Relaxed structures from a DFT study of C2H2 adsorbed on Mo(110) precovered with 10.7 O per nm²

They can include metastable forms and reference structures, such as a clean host or a free molecule. Learned potentials proposed many of the starting structures, and made any amorphous part.

A slab (C2H2Mo64O12), relaxed in rev-vdW-DF2 with the first 32 atoms held:
80
Lattice="10.9074 0 0 -3.6358 10.2836 0 0 0 22.5" pbc="T T F"
Mo 0 0 6
Mo 2.727 0 6
Mo 5.454 0 6
Mo 8.181 0 6
Mo -0.909 2.571 6
Mo 1.818 2.571 6
Mo 4.545 2.571 6
Mo 7.272 2.571 6
Mo -1.818 5.142 6
Mo 0.909 5.142 6
Mo 3.636 5.142 6
Mo 6.363 5.142 6
Mo -2.727 7.713 6
Mo 0 7.713 6
Mo 2.727 7.713 6
Mo 5.454 7.713 6
Mo 0.909 1.285 8.226
Mo 3.636 1.285 8.226
Mo 6.363 1.285 8.226
Mo 9.089 1.285 8.226
Mo 0 3.856 8.226
Mo 2.727 3.856 8.226
Mo 5.454 3.856 8.226
Mo 8.181 3.856 8.226
Mo -0.909 6.427 8.226
Mo 1.818 6.427 8.226
Mo 4.545 6.427 8.226
Mo 7.272 6.427 8.226
Mo -1.818 8.998 8.226
Mo 0.909 8.998 8.226
Mo 3.636 8.998 8.226
Mo 6.363 8.998 8.226
Mo 0.071 0.01 10.42
Mo 8.229 0.004 10.433
Mo -0.909 2.574 10.444
Mo 4.556 2.559 10.438
Mo 0.862 5.173 10.436
Mo 2.78 7.711 10.435
Mo -0.822 10.274 10.436
Mo 5.515 -0.001 10.453
Mo 1.826 2.571 10.46
Mo 7.284 2.555 10.48
Mo 6.345 5.14 10.536
Mo 9.059 5.148 10.549
Mo 3.584 5.152 10.507
Mo -2.656 7.684 10.472
Mo 0.049 7.694 10.48
Mo 5.502 7.691 10.478
Mo 0.96 1.227 12.595
Mo 2.664 3.806 12.562
Mo -1.511 9.042 12.646
Mo 1.255 9.008 12.645
Mo 3.986 9.032 12.63
Mo 6.707 8.957 12.56
Mo 3.71 1.25 12.704
Mo 6.475 1.213 12.731
Mo 9.217 1.179 12.73
Mo -0.023 3.718 12.694
Mo 5.364 3.719 12.687
Mo 8.157 3.659 12.767
Mo 1.353 6.332 12.788
Mo 6.763 6.337 12.926
Mo 4.04 6.389 12.859
Mo -1.423 6.386 12.981
O 2.654 7.647 13.671
O -0.123 7.835 13.7
O 5.415 7.82 13.694
O 8.062 7.795 13.688
O 5.056 0.306 13.898
O 7.845 0.274 13.945
O 2.283 0.372 13.88
O 3.843 2.939 13.871
O 6.682 2.853 13.925
O 0.061 5.318 13.908
O 5.345 5.319 13.92
O 8.134 5.294 13.981
C -0.165 2.032 14.241
C 9.549 2.791 14.232
H 0.294 1.778 15.207
H 9.103 3.11 15.184

A slab (C2H2Mo64O12), relaxed in rev-vdW-DF2 with the first 32 atoms held:
80
Lattice="10.9074 0 0 -3.6358 10.2836 0 0 0 22.5" pbc="T T F"
Mo 0 0 6
Mo 2.727 0 6
Mo 5.454 0 6
Mo 8.181 0 6
Mo -0.909 2.571 6
Mo 1.818 2.571 6
Mo 4.545 2.571 6
Mo 7.272 2.571 6
Mo -1.818 5.142 6
Mo 0.909 5.142 6
Mo 3.636 5.142 6
Mo 6.363 5.142 6
Mo -2.727 7.713 6
Mo 0 7.713 6
Mo 2.727 7.713 6
Mo 5.454 7.713 6
Mo 0.909 1.285 8.226
Mo 3.636 1.285 8.226
Mo 6.363 1.285 8.226
Mo 9.089 1.285 8.226
Mo 0 3.856 8.226
Mo 2.727 3.856 8.226
Mo 5.454 3.856 8.226
Mo 8.181 3.856 8.226
Mo -0.909 6.427 8.226
Mo 1.818 6.427 8.226
Mo 4.545 6.427 8.226
Mo 7.272 6.427 8.226
Mo -1.818 8.998 8.226
Mo 0.909 8.998 8.226
Mo 3.636 8.998 8.226
Mo 6.363 8.998 8.226
Mo -0.879 2.554 10.439
Mo 4.556 10.265 10.445
Mo 7.313 2.542 10.464
Mo 1.839 2.555 10.458
Mo 4.575 2.552 10.46
Mo -1.781 5.113 10.496
Mo 0.928 5.137 10.468
Mo 3.658 5.122 10.49
Mo 6.403 5.109 10.484
Mo -2.699 7.695 10.467
Mo 0.011 7.708 10.488
Mo 2.742 7.699 10.48
Mo 5.465 7.7 10.48
Mo -3.622 10.268 10.46
Mo -0.879 10.263 10.453
Mo 1.831 10.279 10.491
Mo 0.929 1.264 12.586
Mo 2.877 3.86 12.649
Mo 6.384 8.866 12.648
Mo 6.416 1.198 12.664
Mo 9.123 1.209 12.707
Mo 3.642 1.278 12.735
Mo 0.183 3.819 12.728
Mo 5.633 3.755 12.735
Mo 8.369 3.787 12.69
Mo 4.661 6.343 12.728
Mo -0.796 6.396 12.73
Mo 1.906 6.388 12.738
Mo 7.365 6.356 12.717
Mo 0.954 8.94 12.73
Mo 3.681 8.916 12.722
Mo -1.819 8.987 12.743
O 5.002 0.341 13.867
O 7.731 0.302 13.89
O 2.194 0.377 13.882
O 4.162 2.914 13.871
O 0.52 5.429 13.929
O 3.232 5.429 13.894
O 5.991 5.375 13.901
O 8.669 5.421 13.873
O -0.479 8.046 13.908
O 2.276 8.014 13.922
O 5.006 8 13.897
O 7.687 8.038 13.893
C -0.198 2.029 14.242
C 9.563 2.843 14.214
H 0.212 1.71 15.213
H 9.1 3.163 15.162

A slab (C2H2Mo64O12), relaxed in rev-vdW-DF2 with the first 32 atoms held:
80
Lattice="10.9074 0 0 -3.6358 10.2836 0 0 0 22.5" pbc="T T F"
Mo 0 0 6
Mo 2.727 0 6
Mo 5.454 0 6
Mo 8.181 0 6
Mo -0.909 2.571 6
Mo 1.818 2.571 6
Mo 4.545 2.571 6
Mo 7.272 2.571 6
Mo -1.818 5.142 6
Mo 0.909 5.142 6
Mo 3.636 5.142 6
Mo 6.363 5.142 6
Mo -2.727 7.713 6
Mo 0 7.713 6
Mo 2.727 7.713 6
Mo 5.454 7.713 6
Mo 0.909 1.285 8.226
Mo 3.636 1.285 8.226
Mo 6.363 1.285 8.226
Mo 9.089 1.285 8.226
Mo 0 3.856 8.226
Mo 2.727 3.856 8.226
Mo 5.454 3.856 8.226
Mo 8.181 3.856 8.226
Mo -0.909 6.427 8.226
Mo 1.818 6.427 8.226
Mo 4.545 6.427 8.226
Mo 7.272 6.427 8.226
Mo -1.818 8.998 8.226
Mo 0.909 8.998 8.226
Mo 3.636 8.998 8.226
Mo 6.363 8.998 8.226
Mo -0.853 2.572 10.432
Mo 1.89 2.578 10.431
Mo 4.624 2.564 10.437
Mo 0.913 5.145 10.435
Mo 3.639 5.137 10.45
Mo 6.366 5.132 10.447
Mo -0.845 10.275 10.423
Mo 7.337 2.579 10.451
Mo -1.796 5.13 10.494
Mo -0.038 7.719 10.508
Mo 2.694 7.745 10.476
Mo 5.412 7.723 10.54
Mo 8.154 7.704 10.474
Mo -3.582 10.259 10.478
Mo 1.858 10.271 10.492
Mo 4.597 10.263 10.493
Mo 1.262 1.212 12.558
Mo 6.694 1.339 12.642
Mo 9.439 1.331 12.632
Mo 2.779 3.82 12.602
Mo 4.492 6.376 12.639
Mo 3.925 1.343 12.658
Mo 0.141 3.725 12.72
Mo 5.517 3.848 12.717
Mo 8.298 3.779 12.735
Mo -0.967 6.261 12.701
Mo 1.753 6.308 12.665
Mo 7.205 6.288 12.684
Mo -2.299 8.84 12.785
Mo 0.385 8.941 12.86
Mo 3.109 8.997 12.926
Mo 5.844 9 13.014
O -1.011 10.226 13.638
O 5.351 0.131 13.709
O 8.08 0.105 13.734
O 10.828 0.121 13.691
O 4.089 2.943 13.891
O 6.878 2.916 13.912
O 5.737 5.486 13.903
O 8.543 5.457 13.907
O 1.74 7.907 13.905
O 4.438 7.892 13.945
O 7.274 7.893 13.913
O 9.672 2.865 13.951
C 1.617 4.65 14.229
C 0.412 5.396 14.177
H -0.062 5.72 15.116
H 2.053 4.412 15.21

A slab (C2H2Mo64O12), relaxed in rev-vdW-DF2 with the first 32 atoms held:
80
Lattice="10.9074 0 0 -3.6358 10.2836 0 0 0 22.5" pbc="T T F"
Mo 0 0 6
Mo 2.727 0 6
Mo 5.454 0 6
Mo 8.181 0 6
Mo -0.909 2.571 6
Mo 1.818 2.571 6
Mo 4.545 2.571 6
Mo 7.272 2.571 6
Mo -1.818 5.142 6
Mo 0.909 5.142 6
Mo 3.636 5.142 6
Mo 6.363 5.142 6
Mo -2.727 7.713 6
Mo 0 7.713 6
Mo 2.727 7.713 6
Mo 5.454 7.713 6
Mo 0.909 1.285 8.226
Mo 3.636 1.285 8.226
Mo 6.363 1.285 8.226
Mo 9.089 1.285 8.226
Mo 0 3.856 8.226
Mo 2.727 3.856 8.226
Mo 5.454 3.856 8.226
Mo 8.181 3.856 8.226
Mo -0.909 6.427 8.226
Mo 1.818 6.427 8.226
Mo 4.545 6.427 8.226
Mo 7.272 6.427 8.226
Mo -1.818 8.998 8.226
Mo 0.909 8.998 8.226
Mo 3.636 8.998 8.226
Mo 6.363 8.998 8.226
Mo 2.746 7.699 10.446
Mo 4.575 2.549 10.466
Mo -0.886 2.554 10.455
Mo 1.849 2.556 10.454
Mo 7.31 2.55 10.496
Mo -1.785 5.112 10.495
Mo 0.927 5.148 10.464
Mo 3.657 5.128 10.469
Mo 6.395 5.119 10.495
Mo -2.696 7.691 10.466
Mo 0.013 7.708 10.47
Mo 5.473 7.696 10.47
Mo -3.612 10.259 10.454
Mo -0.862 10.25 10.461
Mo 1.827 10.274 10.47
Mo 4.545 10.264 10.464
Mo 0.967 1.244 12.58
Mo 2.859 3.841 12.64
Mo 6.42 8.878 12.64
Mo 6.448 1.235 12.718
Mo 9.216 1.194 12.721
Mo 3.673 1.27 12.733
Mo 0.128 3.766 12.721
Mo 5.563 3.821 12.714
Mo 7.342 6.336 12.714
Mo -0.833 6.363 12.718
Mo 1.86 6.357 12.65
Mo 1.016 8.922 12.731
Mo -1.791 8.967 12.732
Mo 3.716 8.981 12.65
Mo 8.35 3.736 12.793
Mo 4.557 6.418 12.752
O 2.232 0.349 13.868
O 5.024 0.276 13.875
O 7.785 0.282 13.889
O 4.072 2.913 13.883
O 6.857 2.89 13.902
O 0.511 5.42 13.888
O 8.651 5.427 13.903
O 3.149 5.468 13.881
O 5.91 5.462 13.894
O -0.404 8.026 13.875
O 7.701 8.045 13.883
O 4.984 8.062 13.881
C -0.122 2.014 14.26
C 9.64 2.824 14.28
H 0.326 1.696 15.213
H 9.207 3.131 15.244

A slab (C2H2Mo64O12), relaxed in rev-vdW-DF2 with the first 32 atoms held:
80
Lattice="10.9074 0 0 -3.6358 10.2836 0 0 0 22.5" pbc="T T F"
Mo 0 0 6
Mo 2.727 0 6
Mo 5.454 0 6
Mo 8.181 0 6
Mo -0.909 2.571 6
Mo 1.818 2.571 6
Mo 4.545 2.571 6
Mo 7.272 2.571 6
Mo -1.818 5.142 6
Mo 0.909 5.142 6
Mo 3.636 5.142 6
Mo 6.363 5.142 6
Mo -2.727 7.713 6
Mo 0 7.713 6
Mo 2.727 7.713 6
Mo 5.454 7.713 6
Mo 0.909 1.285 8.226
Mo 3.636 1.285 8.226
Mo 6.363 1.285 8.226
Mo 9.089 1.285 8.226
Mo 0 3.856 8.226
Mo 2.727 3.856 8.226
Mo 5.454 3.856 8.226
Mo 8.181 3.856 8.226
Mo -0.909 6.427 8.226
Mo 1.818 6.427 8.226
Mo 4.545 6.427 8.226
Mo 7.272 6.427 8.226
Mo -1.818 8.998 8.226
Mo 0.909 8.998 8.226
Mo 3.636 8.998 8.226
Mo 6.363 8.998 8.226
Mo 0.064 0.019 10.423
Mo -0.913 2.579 10.446
Mo 1.828 2.563 10.441
Mo 0.879 5.151 10.44
Mo -2.67 7.701 10.427
Mo -0.838 10.278 10.417
Mo 4.583 10.28 10.43
Mo 7.284 2.549 10.488
Mo 4.554 2.552 10.451
Mo 6.348 5.138 10.527
Mo 9.061 5.155 10.538
Mo 0.023 7.702 10.468
Mo 2.784 7.681 10.461
Mo 5.508 7.694 10.467
Mo 1.87 10.258 10.477
Mo 3.6 5.155 10.552
Mo 6.696 8.953 12.532
Mo 0.958 1.265 12.583
Mo 1.131 8.943 12.621
Mo 3.984 9.037 12.609
Mo 6.459 1.185 12.74
Mo 9.22 1.184 12.729
Mo 3.71 1.271 12.704
Mo -0.039 3.737 12.683
Mo 5.394 3.716 12.708
Mo 2.703 3.784 12.658
Mo 1.439 6.279 12.725
Mo -1.538 9.117 12.65
Mo 8.163 3.672 12.761
Mo 6.79 6.33 12.911
Mo -1.344 6.471 12.878
Mo 4.055 6.395 13.042
O 8.132 7.792 13.635
O 2.583 7.8 13.661
O 5.419 7.793 13.688
O 5.038 0.247 13.867
O 7.847 0.278 13.94
O 2.272 0.386 13.89
O 6.711 2.832 13.918
O 3.938 2.881 13.924
O 8.194 5.317 13.921
O 0.019 5.428 13.861
O 2.687 5.27 13.991
O 5.444 5.295 13.982
C -0.172 2.047 14.236
C 9.55 2.815 14.233
H 0.288 1.786 15.2
H 9.102 3.129 15.185

A slab (Mo64O12), relaxed in rev-vdW-DF2 with the first 32 atoms held:
76
Lattice="10.9074 0 0 -3.6358 10.2836 0 0 0 22.5" pbc="T T F"
Mo 0 0 6
Mo 2.727 0 6
Mo 5.454 0 6
Mo 8.181 0 6
Mo -0.909 2.571 6
Mo 1.818 2.571 6
Mo 4.545 2.571 6
Mo 7.272 2.571 6
Mo -1.818 5.142 6
Mo 0.909 5.142 6
Mo 3.636 5.142 6
Mo 6.363 5.142 6
Mo -2.727 7.713 6
Mo 0 7.713 6
Mo 2.727 7.713 6
Mo 5.454 7.713 6
Mo 0.909 1.285 8.226
Mo 3.636 1.285 8.226
Mo 6.363 1.285 8.226
Mo 9.089 1.285 8.226
Mo 0 3.856 8.226
Mo 2.727 3.856 8.226
Mo 5.454 3.856 8.226
Mo 8.181 3.856 8.226
Mo -0.909 6.427 8.226
Mo 1.818 6.427 8.226
Mo 4.545 6.427 8.226
Mo 7.272 6.427 8.226
Mo -1.818 8.998 8.226
Mo 0.909 8.998 8.226
Mo 3.636 8.998 8.226
Mo 6.363 8.998 8.226
Mo -0.882 2.551 10.424
Mo 1.85 2.544 10.464
Mo 4.574 2.547 10.476
Mo 7.301 2.554 10.473
Mo -1.792 5.12 10.472
Mo 0.919 5.131 10.48
Mo 3.659 5.124 10.476
Mo 6.394 5.119 10.495
Mo -2.695 7.693 10.476
Mo 0.01 7.708 10.467
Mo 2.742 7.702 10.452
Mo 5.478 7.696 10.477
Mo -3.6 10.263 10.464
Mo -0.866 10.253 10.471
Mo 1.826 10.276 10.467
Mo 4.558 10.277 10.48
Mo 0.928 1.272 12.593
Mo 6.437 1.223 12.717
Mo 9.204 1.194 12.67
Mo 3.671 1.278 12.747
Mo 8.362 3.728 12.697
Mo 0.124 3.777 12.669
Mo 2.855 3.837 12.655
Mo 5.575 3.803 12.726
Mo 7.362 6.33 12.726
Mo -0.826 6.378 12.717
Mo 1.887 6.383 12.668
Mo 1.007 8.929 12.718
Mo 3.701 8.947 12.668
Mo 6.422 8.883 12.656
Mo -1.8 8.966 12.746
Mo 4.584 6.399 12.751
O 7.85 0.286 13.846
O 0.53 5.357 13.846
O 5.031 0.276 13.881
O 2.184 0.384 13.859
O 4.088 2.919 13.893
O 6.94 2.858 13.87
O 5.936 5.444 13.9
O 8.709 5.359 13.87
O 3.164 5.472 13.887
O -0.402 8.018 13.881
O 4.985 8.047 13.887
O 7.7 8.027 13.894
